Relaxed structures: Mo3Sn on amorphous SiO2

The learned potential PET-MAD made the oxide and the electrode by melting and quenching. DFT then relaxed the atoms toward forces of 0.1 eV/Å.

A periodic stack of oxide and electrode (Mo50O68Si34Sn16), relaxed in r2SCAN:
168
Lattice="10.5 0 0 0 10.5 0 0 0 26.5002" pbc="T T T"
Si 5.705 1.392 0.079
O 2.12 3.518 0.069
Si 2.562 7.625 0.212
O 6.841 8.023 0.216
O 4.291 2.09 0.378
O 2.08 6.082 0.407
Si 5.37 8.759 0.387
O 9.339 9.128 0.376
O 8.618 3.469 0.649
Si 8.232 8.205 1.081
Si 3.103 2.863 1.151
O 6.777 1.654 1.251
O 2.181 8.631 1.424
O 9.025 6.855 1.579
Si 8.123 2.37 1.803
O 2.134 1.871 1.968
O 5.046 8.932 1.95
O 9.228 1.223 2.17
O 3.753 3.929 2.192
O 7.716 8.933 2.417
O 0.346 9.675 2.942
Si 6.216 9.072 3.017
Si 1.923 9.18 2.953
Si 9.335 6.48 3.125
O 7.721 3.045 3.227
Si 9.913 0.435 3.446
O 2.693 0 3.561
Si 2.065 1.523 3.551
O 0.033 5.408 3.586
O 6.207 0.011 3.717
Si 3.865 3.917 3.82
O 7.954 5.998 3.826
O 2.522 7.946 3.836
O 5.955 7.852 4.007
O 0.529 1.454 4.084
O 9.976 7.601 4.182
O 2.859 2.717 4.332
O 5.342 3.475 4.275
O 3.565 5.431 4.342
O 8.758 0.034 4.547
Si 6.862 3.074 4.618
Si 3.069 6.872 4.931
Si 7.182 0.148 5.019
Si 0.176 6.331 5.001
Si 7.942 5.717 5.444
O 6.939 1.681 5.472
O 7.476 4.189 5.611
Si 5.899 7.924 5.613
O 1.628 6.509 5.682
O 4.286 7.549 5.838
O 9.48 5.857 6.019
O 6.599 9.407 5.977
O 6.886 6.744 6.149
Sn 6.415 4.352 8.64
Sn 3.671 5.701 8.629
Sn 3.258 0.085 8.848
Mo 2.228 7.978 8.945
Sn 6.969 1.573 9.191
Sn 10.388 6.388 9.17
Sn 7.272 7.536 9.444
Sn 4.11 2.822 9.806
Sn 0.976 3.797 9.807
Sn 0.361 9.754 9.761
Mo 4.46 8.267 10.014
Mo 8.277 5.117 10.581
Mo 8.186 9.99 10.676
Mo 5.329 5.916 10.926
Mo 5.129 0.452 11.036
Sn 9.251 2.441 11.12
Mo 2.101 6.787 11.068
Mo 1.933 1.458 11.173
Mo 9.403 7.804 11.509
Mo 6.257 3.46 11.697
Mo 6.275 8.72 11.846
Mo 3.051 9.573 11.884
Mo 3.075 4.426 11.97
Mo 10.432 5.392 12.245
Mo 10.428 0.131 12.35
Mo 7.194 1.096 12.59
Mo 7.313 6.336 12.609
Mo 4.079 2.014 12.771
Mo 4.129 7.252 12.86
Mo 0.961 3.025 13.039
Mo 0.986 8.231 13.104
Mo 8.266 3.995 13.409
Mo 8.331 9.16 13.552
Mo 5.154 4.846 13.744
Mo 5.149 10.048 13.858
Mo 2.018 0.571 14.011
Mo 2.023 5.802 13.998
Mo 9.356 1.551 14.331
Mo 9.408 6.81 14.355
Mo 6.176 2.414 14.623
Mo 6.235 7.712 14.699
Mo 2.998 3.457 14.91
Mo 2.998 8.66 14.921
Mo 10.343 4.431 15.232
Mo 10.479 9.635 15.207
Mo 7.356 0.122 15.466
Mo 4.092 1.079 15.627
Mo 7.236 5.334 15.569
Mo 4.068 6.275 15.757
Mo 0.964 2.005 15.968
Mo 0.928 7.254 16.061
Mo 8.303 2.964 16.258
Mo 8.318 8.276 16.538
Mo 5.207 3.816 16.608
Sn 5.168 9.335 16.906
Mo 1.853 10.116 16.934
Mo 2.111 4.857 16.958
Mo 9.269 6.068 17.181
Mo 6.065 6.728 17.425
Sn 9.391 0.56 17.464
Sn 3.09 2.348 17.842
Mo 0.06 8.612 18.027
Sn 10.392 3.619 18.18
Sn 2.853 7.492 18.175
Mo 4.254 5.075 18.43
Sn 7.277 4.452 18.496
O 3.654 9.86 20.401
O 8.14 0.557 20.632
O 3.564 2.219 20.71
O 4.776 4.694 20.663
O 10.244 9.194 20.712
O 5.374 7.437 20.788
Si 4.84 8.97 21.122
Si 3.238 0.722 21.242
O 6.071 2.414 21.181
O 5.926 10.19 21.201
O 1.633 0.627 21.34
Si 4.663 3.2 21.401
Si 8.889 9.862 21.437
Si 6.822 1.022 21.487
Si 5.215 6.015 21.61
Si 0.678 9.966 21.885
O 7.849 8.81 22.119
O 6.497 5.439 22.494
O 9.84 0.09 22.576
O 3.956 6.094 22.64
O 4.252 8.687 22.612
O 4.019 0.733 22.694
O 4.184 3.535 22.921
O 1.457 9.04 22.947
O 7.417 1.238 22.989
Si 4.427 9.937 23.611
Si 7.268 8.725 23.66
Si 3.889 4.916 23.765
O 6.025 9.775 23.989
Si 6.607 5.724 24.147
O 6.619 7.33 24.068
Si 7.75 1.746 24.485
O 8.747 3.021 24.497
O 2.46 4.981 24.505
O 8.649 8.871 24.469
Si 1.726 9.327 24.528
O 5.191 5.153 24.744
O 3.227 9.958 24.713
O 7.843 5.252 25.109
O 0.487 10.205 25.107
O 6.318 2.026 25.208
O 8.534 0.705 25.444
O 1.728 7.965 25.361
Si 9.434 9.88 25.453
Si 8.946 4.141 25.666
O 10.473 4.762 25.673
Si 1.602 4.876 25.902
O 4.158 7.829 26.34
O 5.458 10.299 26.387

A periodic stack of oxide and electrode (Mo50O68Si34Sn16), relaxed in r2SCAN:
168
Lattice="10.5 0 0 0 10.5 0 0 0 27.236" pbc="T T T"
O 3.07 0.483 0.176
O 2.11 4.095 0.656
O 4.695 9.031 0.961
O 9.488 8.064 1.082
Si 6.087 8.237 1.105
Si 10.468 6.792 1.283
O 7.249 9.32 1.373
Si 3.671 10.186 1.422
O 9.631 5.414 1.493
O 9.456 0.101 1.95
O 1.099 1.847 1.902
Si 8.72 9.16 2.02
O 2.404 9.391 2.048
Si 1.849 3.303 2.07
O 4.419 0.808 2.325
O 5.947 7.12 2.3
O 9.298 2.822 2.386
Si 10.155 1.429 2.571
O 0.869 7.254 2.564
Si 9.778 4.347 2.713
O 3.224 3.055 2.867
O 0.881 4.218 3
O 3.386 7.059 2.97
Si 2.149 8.119 3.016
Si 3.979 1.785 3.532
Si 4.866 7.458 3.461
O 8.481 8.582 3.522
O 4.97 9.094 3.747
O 9.026 5.104 3.89
O 10.421 0.991 4.122
O 5.198 2.43 4.393
O 3.047 0.901 4.51
O 2.033 8.799 4.485
O 7.926 2.437 4.592
O 6.674 4.698 5.014
Si 6.477 3.059 5.103
O 5.126 7.143 5.056
Si 8.256 8.495 5.133
Si 8.203 5.3 5.254
Si 2.621 10.07 5.331
Si 5.253 8.785 5.363
Si 10.296 0.362 5.612
O 8.287 6.907 5.583
O 6.817 9.117 5.662
O 9.418 9.489 5.705
O 3.998 9.541 6.106
O 1.306 0.065 6.18
Si 8.47 2.651 6.159
O 8.937 4.229 6.295
O 9.569 1.53 6.519
O 6.877 2.621 6.674
Sn 1.193 8.096 8.275
Sn 0.772 5.346 9.102
Sn 5.421 7.782 9.055
Sn 9.069 8.746 9.133
Sn 3.817 4.847 9.242
Sn 8.219 5.551 9.444
Sn 9.671 1.383 9.723
Sn 4.099 0.506 9.844
Sn 6.178 3.208 10.12
Sn 1.858 2.406 10.305
Mo 2.887 7.375 10.436
Mo 6.819 10.146 10.567
Mo 1.373 9.489 10.992
Mo 7.341 7.748 11.193
Mo 10.182 3.996 11.357
Mo 0.048 7.226 11.361
Mo 5.127 5.984 11.586
Mo 2.105 5.11 11.718
Mo 4.684 8.934 11.652
Mo 9.286 9.808 11.761
Mo 3.95 3.313 11.959
Sn 8.017 1.91 12.105
Mo 8.197 5.45 12.298
Mo 2.77 0.8 12.567
Mo 5.361 1.304 12.615
Mo 0.265 1.379 12.635
Mo 2.74 7.407 12.898
Mo 6.852 9.754 13.237
Mo 6.182 4.151 13.257
Mo 0.36 6.028 13.505
Mo 0.94 9.129 13.544
Mo 1.731 3.293 13.578
Mo 5.941 7.161 13.637
Mo 8.91 7.897 13.552
Mo 9.236 3.584 13.927
Sn 4.123 9.442 14.275
Mo 8.931 0.206 14.404
Mo 3.446 5.129 14.405
Mo 4.292 2.401 14.707
Mo 2.016 0.7 15.017
Mo 7.21 2.258 14.959
Mo 8.117 5.854 15.048
Mo 0.504 4.774 15.63
Mo 10.243 1.99 15.694
Mo 5.986 4.713 15.723
Mo 2.175 7.167 15.785
Mo 7.696 8.508 15.812
Mo 5.976 0.069 16.007
Mo 10.449 9.373 15.981
Mo 5.047 7.351 16.081
Mo 2.218 3.116 16.47
Mo 8.576 3.91 16.833
Mo 9.925 6.766 16.799
Mo 3.125 9.574 16.852
Mo 3.867 4.964 17.008
Mo 8.299 0.535 17.133
Mo 3.808 1.337 17.195
Mo 0.858 0.709 17.57
Sn 6.264 2.544 17.772
Sn 7.239 6.408 17.847
Mo 1.605 5.718 17.87
Mo 6 9.072 17.903
Mo 0.147 3.317 18.035
Mo 8.841 8.874 18.11
Sn 1.115 8.475 18.504
Sn 3.873 7.297 18.748
O 10.232 3.388 20.163
O 1.98 2.192 20.868
O 4.47 1.038 21.068
O 5.633 5.726 21.057
Si 0.414 2.233 21.207
O 10.258 0.764 21.275
O 9.942 8.475 21.334
O 8.124 4.345 21.438
Si 9.732 4.322 21.477
Si 3.43 2.233 21.564
O 4.055 3.696 21.575
O 10.272 5.827 21.752
Si 7.033 5.467 21.891
O 7.881 6.838 22.015
Si 10.151 9.898 22.149
Si 9.465 7.175 22.205
Si 4.762 4.969 22.259
O 10.491 3.239 22.449
Si 4.397 0.382 22.582
O 3.659 9.447 22.701
O 1.022 9.758 22.994
O 3.328 1.573 23.067
O 6.166 4.794 23.138
O 3.639 5.705 23.129
O 8.803 9.93 23.076
O 5.762 0.465 23.435
Si 2.375 9.233 23.703
O 9.642 7.604 23.784
O 2.264 7.673 24.103
Si 8.677 8.836 24.303
O 9.866 1.757 24.523
Si 3.326 6.512 24.506
O 7.242 8.124 24.51
O 4.718 7.218 24.954
O 2.67 10.088 25.025
Si 5.836 0.622 25.066
O 7.301 1.205 25.479
O 4.541 1.484 25.537
Si 5.958 8.088 25.505
Si 8.908 0.924 25.602
O 2.681 5.501 25.607
O 9.088 9.782 25.571
O 1.83 1.966 25.703
Si 0.285 2.432 25.747
O 5.588 9.652 25.691
Si 3.036 0.909 25.883
O 0.403 4.052 25.922
Si 1.525 5.013 26.665
O 9.75 1.664 26.831
O 6.369 7.476 26.941
O 0.895 6.413 27.227

A periodic stack of oxide and electrode (Mo50O68Si34Sn16), relaxed in r2SCAN:
168
Lattice="10.5 0 0 0 10.5 0 0 0 27.5632" pbc="T T T"
Si 2.701 4.775 0.027
Si 1.388 8.981 0.417
O 0.291 1.48 0.521
O 1.13 4.913 0.467
Si 0.094 6.174 0.466
O 0.899 7.516 0.834
O 6.247 8.036 0.93
O 3.558 3.954 1.151
Si 3.716 2.325 1.272
O 9.36 6.082 1.496
O 1.401 9.935 1.718
Si 1.001 1.001 1.917
O 5.004 1.738 2.051
O 2.38 1.835 2.05
Si 6.608 8.689 2.341
O 6.923 10.309 2.293
O 7.9 7.842 2.941
Si 6.083 1.019 3.029
Si 9.017 6.622 2.982
O 5.133 8.593 3.05
O 10.471 1.198 3.152
O 6.944 2.213 3.695
O 10.472 6.943 3.691
O 8.465 5.334 3.78
Si 4.405 9.487 4.193
O 2.915 10.207 4.189
O 5.393 0.272 4.31
O 10.203 3.339 4.619
Si 10.172 1.703 4.685
O 4.298 4.253 4.999
Si 9.163 4.542 5.016
O 1.94 5.328 5.087
Si 0.716 6.428 5.066
O 8.675 1.384 5.34
Si 7.327 2.388 5.277
O 4.255 8.385 5.357
O 0.886 0.998 5.532
Si 2.409 0.412 5.609
O 1.405 7.775 5.631
O 7.895 3.839 5.711
O 3.402 1.667 5.895
O 10.008 5.654 5.862
Si 3.282 5.137 6.022
O 5.914 2.355 6.14
Si 4.38 2.955 6.058
Si 2.895 8.11 6.215
O 2.584 9.681 6.709
O 3.386 6.609 6.774
O 3.576 3.941 7.173
Sn 6.866 5.853 8.556
Sn 8.705 3.556 8.866
Sn 10.472 7.721 9.334
Sn 1.727 5.105 9.732
Sn 1.481 10.332 9.673
Mo 0.553 2.612 9.907
Sn 7.427 9.323 10.175
Sn 4.51 10.077 10.193
Mo 4.566 5.148 10.289
Mo 2.942 7.585 10.309
Mo 5.597 7.283 10.678
Sn 8.312 1.587 10.996
Mo 7.117 4.457 11.076
Mo 8.358 6.79 11.263
Mo 9.846 4.147 11.568
Mo 9.767 9.319 11.684
Mo 0.529 6.526 11.94
Mo 0.517 1.251 11.964
Mo 1.889 3.713 12.202
Mo 1.856 8.969 12.191
Mo 3.052 0.905 12.252
Sn 4.68 3.202 12.296
Mo 3.199 6.115 12.394
Mo 4.573 8.566 12.662
Mo 5.892 0.509 12.986
Mo 5.927 5.863 12.956
Mo 7.244 8.236 13.191
Mo 7.36 3.042 13.286
Mo 8.552 0.206 13.566
Mo 8.608 5.449 13.606
Mo 9.898 2.684 13.94
Mo 9.871 7.901 13.858
Mo 0.777 5.095 14.181
Mo 0.606 10.373 14.219
Mo 2.087 2.281 14.361
Mo 2.015 7.48 14.461
Mo 3.418 4.684 14.689
Sn 3.377 10.048 14.652
Mo 4.898 1.999 14.944
Mo 4.747 7.205 14.99
Mo 6.097 4.417 15.199
Mo 6.115 9.645 15.201
Mo 7.479 1.591 15.598
Mo 7.398 6.873 15.55
Mo 8.75 4.011 15.921
Mo 8.658 9.282 15.87
Mo 10.183 1.282 16.144
Mo 10.032 6.49 16.209
Mo 0.935 3.709 16.429
Mo 2.296 1.034 16.706
Mo 3.597 3.321 16.842
Mo 2.327 6.201 16.753
Mo 3.673 8.563 16.983
Sn 0.827 9.175 16.954
Mo 4.966 0.447 17.143
Mo 4.922 5.655 17.191
Mo 6.269 8.212 17.595
Sn 6.267 2.977 17.779
Mo 7.29 0.098 17.867
Mo 9.008 7.971 17.961
Mo 10.345 5.159 18.294
Sn 7.568 5.641 18.291
Mo 1.044 7.149 18.822
Sn 2.558 4.534 19.06
Sn 2.973 10.416 19.187
Sn 3.945 7.316 19.427
O 7.748 0.655 20.102
O 10.011 1.942 20.736
O 10.279 9.771 20.83
Si 9.243 0.524 20.926
O 0.36 7.009 21.126
O 0.79 4.242 21.519
O 5.829 9.934 21.546
Si 6.9 0.646 21.598
Si 0.007 8.483 21.833
Si 10.498 2.87 21.967
Si 0.841 5.757 22.138
O 8.378 0.45 22.319
O 9.042 8.287 22.444
O 6.195 1.798 22.537
O 2.281 6.252 22.7
O 3.943 8.346 22.816
O 0.885 1.904 22.932
O 9.239 3.389 22.875
O 1.255 8.663 22.875
Si 5.251 9.271 22.939
O 10.294 5.718 23.379
Si 2.538 7.733 23.353
O 6.55 8.473 23.48
Si 8.147 8.444 23.765
O 4.88 0.017 23.922
Si 5.696 1.424 24.072
Si 9.711 4.37 24.094
Si 0.947 2.116 24.547
O 8.419 7.132 24.596
O 8.651 9.704 24.637
O 4.816 2.548 24.827
O 0.488 3.657 24.808
O 2.414 1.732 25.048
O 2.592 7.591 24.966
O 6.941 1.145 25.062
O 8.526 4.664 25.145
O 10.434 1.214 25.39
Si 8.493 6.146 25.827
Si 7.737 10.432 25.756
Si 3.559 2.517 25.858
O 4.943 7.653 26.122
O 2.981 3.987 26.194
O 6.826 9.256 26.337
Si 3.372 7.585 26.394
O 9.912 6.314 26.574
O 7.217 6.5 26.733
Si 10.202 0.603 26.859
Si 6.325 7.85 26.916
O 0.358 9.625 26.911
O 8.6 0.505 26.988
O 3.844 1.788 27.287
O 3.184 6.272 27.304
O 2.845 8.839 27.28

A periodic stack of oxide and electrode (Mo50O68Si34Sn16), relaxed in r2SCAN:
168
Lattice="10.5 0 0 0 10.5 0 0 0 26.6603" pbc="T T T"
Si 7.789 4.483 0.229
O 6.527 5.49 0.186
Si 4.985 5.891 0.476
O 3.093 2.494 0.702
O 0.521 3.224 0.656
O 9.166 5.2 0.674
O 9.124 9.992 0.922
O 1.181 5.741 1.221
O 7.568 3.258 1.265
Si 0.014 4.614 1.342
O 4.854 7.285 1.293
Si 3.828 8.536 1.285
O 4.349 4.728 1.387
Si 3.965 3.236 1.837
O 2.401 8.037 1.85
O 10.253 7.822 1.882
O 5.301 2.355 2.036
Si 1.161 7.068 2.164
O 4.427 9.728 2.184
Si 9.584 9.232 2.276
Si 6.778 2.74 2.579
O 10.231 4.418 2.93
O 3.026 3.379 3.139
O 0.221 9.99 3.137
O 8.25 9.115 3.179
O 7.633 1.56 3.332
O 7.492 6.601 3.644
O 6.555 3.898 3.708
O 1.139 6.526 3.703
O 0.876 1.871 3.773
Si 4.737 9.87 3.75
Si 7.332 8.179 4.099
O 5.156 0.875 4.183
Si 0.327 5.213 4.226
O 5.846 8.772 4.166
Si 2.032 2.881 4.298
Si 0.365 0.47 4.411
O 3.357 9.697 4.573
Si 8.075 1.39 4.917
O 1.333 4.182 4.977
O 9.425 0.591 5.098
O 9.589 5.664 5.167
Si 8.085 6.243 5.158
O 2.897 1.975 5.315
Si 6.806 3.759 5.312
O 8.183 2.907 5.495
O 1.323 0.004 5.643
O 7.941 7.823 5.61
Si 2.92 0.355 5.654
Si 5.46 1.239 5.761
O 6.973 0.639 5.867
O 7.06 5.23 5.922
O 5.597 2.863 5.954
O 4.29 0.477 6.616
Sn 2.349 7.801 7.73
Sn 1.595 2.251 8.322
Sn 9.884 8.482 8.414
Sn 9.706 5.353 8.77
Sn 4.359 3.321 9.111
Sn 6.111 8.384 9.12
Mo 1.443 10.128 9.419
Sn 7.479 0.563 9.632
Mo 3.664 6.006 9.669
Mo 6.319 5.392 9.796
Mo 1.727 4.418 10.038
Mo 3.44 8.525 10.271
Mo 1.067 7.267 10.42
Mo 8.393 7.234 10.501
Sn 10.397 2.267 10.816
Mo 2.799 1.584 10.94
Mo 9.889 9.937 10.862
Mo 5.821 2.246 11.289
Mo 4.974 10.364 11.256
Mo 10.191 5.283 11.569
Mo 5.587 7.038 11.599
Mo 4.178 4.395 11.824
Mo 7.144 4.513 11.905
Mo 7.254 9.143 11.893
Mo 2.085 9.678 12.003
Mo 8.147 1.478 12.359
Mo 2.656 6.5 12.405
Mo 10.402 8.008 12.507
Mo 1.742 3.592 12.634
Mo 8.306 6.524 13.029
Mo 4.282 8.806 13.238
Mo 0.562 0.912 13.288
Mo 3.628 1.609 13.323
Mo 9.552 3.55 13.397
Mo 5.448 5.803 13.915
Mo 6.163 0.31 13.95
Sn 6.051 3.056 14.048
Mo 0.533 5.541 14.138
Sn 8.823 9.718 14.12
Mo 6.526 8.089 14.383
Mo 1.388 8.093 14.508
Mo 3.231 4.22 14.626
Mo 8.702 1.911 15.05
Mo 2.742 10.223 14.958
Mo 7.861 4.946 15.126
Mo 3.757 7.264 15.249
Mo 1.273 2.338 15.265
Mo 9.51 7.251 15.637
Mo 4.269 1.804 15.841
Mo 0.158 10.322 16.003
Mo 7.037 0.287 16.244
Mo 1.811 5.772 16.324
Mo 4.662 9.421 16.335
Mo 5.016 4.989 16.357
Mo 10.092 4.352 16.519
Mo 6.459 7.171 16.733
Mo 1.78 8.401 17.108
Sn 6.775 2.887 17.206
Mo 8.542 8.744 17.23
Sn 2.777 3.524 17.516
Mo 8.014 5.49 17.503
Sn 2.52 0.564 17.776
Sn 9.83 1.798 17.756
Sn 4.011 7.093 18.131
Sn 10.43 6.672 18.39
Mo 0.124 9.567 18.485
O 5.152 4.34 19.833
O 0.076 3.639 20.81
O 7.716 3.749 20.765
O 2.88 2.617 20.895
Si 3.949 3.908 20.907
O 2.634 4.931 20.997
O 0.04 9.622 21.007
Si 6.276 4.487 21.062
O 9.117 1.517 21.225
Si 1.63 3.649 21.349
Si 9.105 3.14 21.396
O 6.607 6.027 21.466
O 8.848 7.412 21.532
Si 9.956 0.385 21.979
O 5.13 3.862 22.103
Si 9.867 8.516 22.094
Si 7.591 6.869 22.434
O 9.098 9.786 22.844
O 1.451 3.489 22.947
O 0.554 1.029 22.972
O 8.973 3.451 22.97
O 6.976 8.191 23.125
O 0.365 7.817 23.154
O 2.48 5.713 23.613
O 8.118 5.886 23.596
Si 1.454 4.575 24.118
Si 8.9 4.577 24.124
O 3.646 7.982 24.076
O 5.296 10.024 24.236
O 10.426 5.011 24.449
Si 6.642 9.065 24.445
Si 0.803 0.663 24.547
O 1.47 9.697 24.591
Si 0.713 8.266 24.695
Si 3.019 6.672 24.776
Si 4.473 8.908 25.106
O 7.706 9.901 25.276
O 9.91 0.648 25.359
O 1.731 1.659 25.361
O 8.096 3.961 25.377
O 2.13 4.119 25.499
O 1.64 7.21 25.477
O 5.859 8.079 25.492
O 9.858 8.481 25.543
O 4.072 6.022 25.797
Si 9.14 9.874 25.977
Si 1.842 2.849 26.437
O 3.654 9.187 26.461

A periodic stack of oxide and electrode (Mo50O68Si34Sn16), relaxed in r2SCAN:
168
Lattice="10.5 0 0 0 10.5 0 0 0 27.1068" pbc="T T T"
O 1.612 1.91 0.204
Si 0.913 6.201 0.217
Si 0.639 3.216 0.442
O 7.569 9.928 0.594
O 4.825 8.204 0.706
O 1.099 4.707 0.85
O 1.123 9.877 0.876
Si 5.68 5.21 1.252
O 6.948 6.293 1.378
O 0.594 7.321 1.355
O 10.102 2.796 1.627
O 4.279 5.904 1.687
Si 4.232 7.519 2.043
Si 1.255 8.68 1.982
Si 7.653 10.129 2.166
O 2.785 8.206 2.338
O 6.349 4.265 2.444
O 9.066 0.341 2.536
O 6.258 0.444 2.466
O 9.057 4.979 2.508
Si 7.529 5.414 2.651
Si 9.809 3.636 2.984
O 7.617 8.756 3.024
O 5.206 7.721 3.326
O 0.498 9.275 3.317
Si 10.226 0.183 3.686
O 0.889 1.344 3.814
O 0.705 3.928 3.768
Si 5.574 0.757 3.875
Si 6.722 7.764 3.937
O 4.178 1.546 4.01
O 8.839 2.872 4.049
O 7.36 6.279 3.985
O 6.715 1.541 4.718
Si 1.123 2.701 4.758
O 5.275 9.952 4.795
O 9.362 0.45 5.08
O 2.583 2.949 5.376
Si 9.09 2.045 5.454
O 6.878 8.185 5.502
Si 3.627 1.714 5.571
O 0.024 2.618 5.969
Si 5.915 9.312 6.149
O 2.81 0.492 6.201
Si 6.519 1.611 6.326
O 4.972 2.104 6.499
O 7.96 2.343 6.649
O 6.699 0.085 6.949
Sn 4.462 8.532 7.932
Mo 2.071 10.112 7.862
Sn 10.228 8.918 9.068
Sn 0.607 1.652 9.188
Sn 1.842 5.045 9.311
Mo 6.779 10.211 9.346
Sn 4.911 3.888 9.369
Mo 3.621 0.517 9.521
Sn 8.91 5.872 9.459
Mo 8.11 2.768 9.631
Mo 2.501 8.004 9.596
Mo 5.88 6.86 9.679
Mo 8.835 0.576 10.63
Mo 5.916 1.667 10.794
Mo 4.872 9.103 10.84
Mo 7.829 8.086 10.872
Mo 2.723 2.662 10.958
Mo 10.126 3.809 10.985
Mo 1.722 10.031 10.966
Mo 6.937 4.803 11.108
Mo 3.989 6.041 11.124
Mo 0.603 6.932 11.072
Mo 0.666 1.632 12.293
Mo 3.738 0.67 12.447
Mo 4.637 3.735 12.402
Mo 6.921 10.136 12.436
Sn 8.09 2.466 12.516
Mo 8.977 6.058 12.49
Mo 5.92 7.153 12.576
Mo 2.755 8.005 12.564
Sn 9.892 9.242 12.601
Sn 1.96 4.879 12.652
Mo 6.82 4.894 13.72
Mo 5.711 1.732 13.919
Mo 10.23 3.775 13.874
Mo 4.825 9.237 13.874
Mo 1.811 10.161 13.922
Mo 0.664 7.056 14.066
Mo 4.071 6.195 14.248
Mo 7.847 7.973 14.187
Mo 2.568 2.366 14.274
Mo 9.937 1.173 14.715
Mo 7.918 2.944 15.269
Mo 7.238 10.462 15.334
Mo 4.733 3.744 15.383
Mo 9.248 5.638 15.443
Mo 1.754 4.928 15.482
Mo 10.174 8.983 15.463
Mo 2.627 8.34 15.561
Mo 4.317 0.458 15.736
Mo 5.506 8.132 15.98
Mo 6.614 5.552 16.202
Mo 0.032 2.997 16.391
Sn 1.548 0.506 16.629
Mo 8.256 7.678 16.725
Mo 3.635 6.186 16.795
Mo 2.864 3.04 16.892
Mo 6.198 2.366 16.962
Sn 0.654 6.91 17.132
Sn 8.732 1.067 17.525
Mo 6.356 9.93 17.52
Mo 8.15 4.028 17.615
Sn 3.705 8.845 18.194
Sn 4.987 4.369 18.499
Sn 4.302 1.217 18.692
Sn 6.136 7.13 18.658
O 9.022 4.391 19.741
O 0.967 2.954 20.183
O 0.908 5.701 20.164
Si 0.091 4.302 20.4
O 2.146 0.534 21.196
O 2.147 8.165 21.231
Si 8.41 4.705 21.32
Si 1.244 1.902 21.431
Si 1.594 6.602 21.395
O 8.325 6.303 21.525
O 9.292 8.735 21.505
O 10.253 1.17 21.604
O 7.081 3.965 21.83
O 9.873 4.213 21.904
O 2.733 5.555 21.904
Si 2.044 9.616 22.046
Si 9.74 10.192 22.16
Si 9.335 7.309 22.325
O 0.356 6.764 22.404
O 2.001 2.948 22.523
O 4.524 3.713 22.696
O 8.343 0.02 22.874
Si 2.989 4.256 22.873
O 0.619 9.681 22.864
Si 6.09 3.439 23.038
O 6.439 1.859 23.28
O 3.098 9.777 23.262
Si 7.721 1.079 23.899
O 8.902 7.248 23.877
O 8.909 2.135 24.266
O 6.439 4.208 24.4
O 2.797 4.992 24.351
O 2.212 7.741 24.512
Si 2.632 9.321 24.757
Si 2.943 6.416 25.157
O 7.427 0.259 25.257
O 4.499 6.822 25.417
Si 8.989 6.937 25.469
O 1.547 10.32 25.461
O 3.921 9.381 25.717
Si 9.23 2.362 25.836
O 7.871 5.811 25.818
O 6.399 8.484 25.76
Si 7.026 4.432 25.884
O 10.418 3.419 26.099
O 10.349 6.328 26.11
O 8.887 8.449 26.075
Si 4.904 8.196 26.204
Si 7.613 9.442 26.19
O 7.882 3.124 26.393
O 9.855 0.953 26.473
O 2.366 6.403 26.663
Si 0.921 0.489 26.814
O 5.744 4.554 26.892
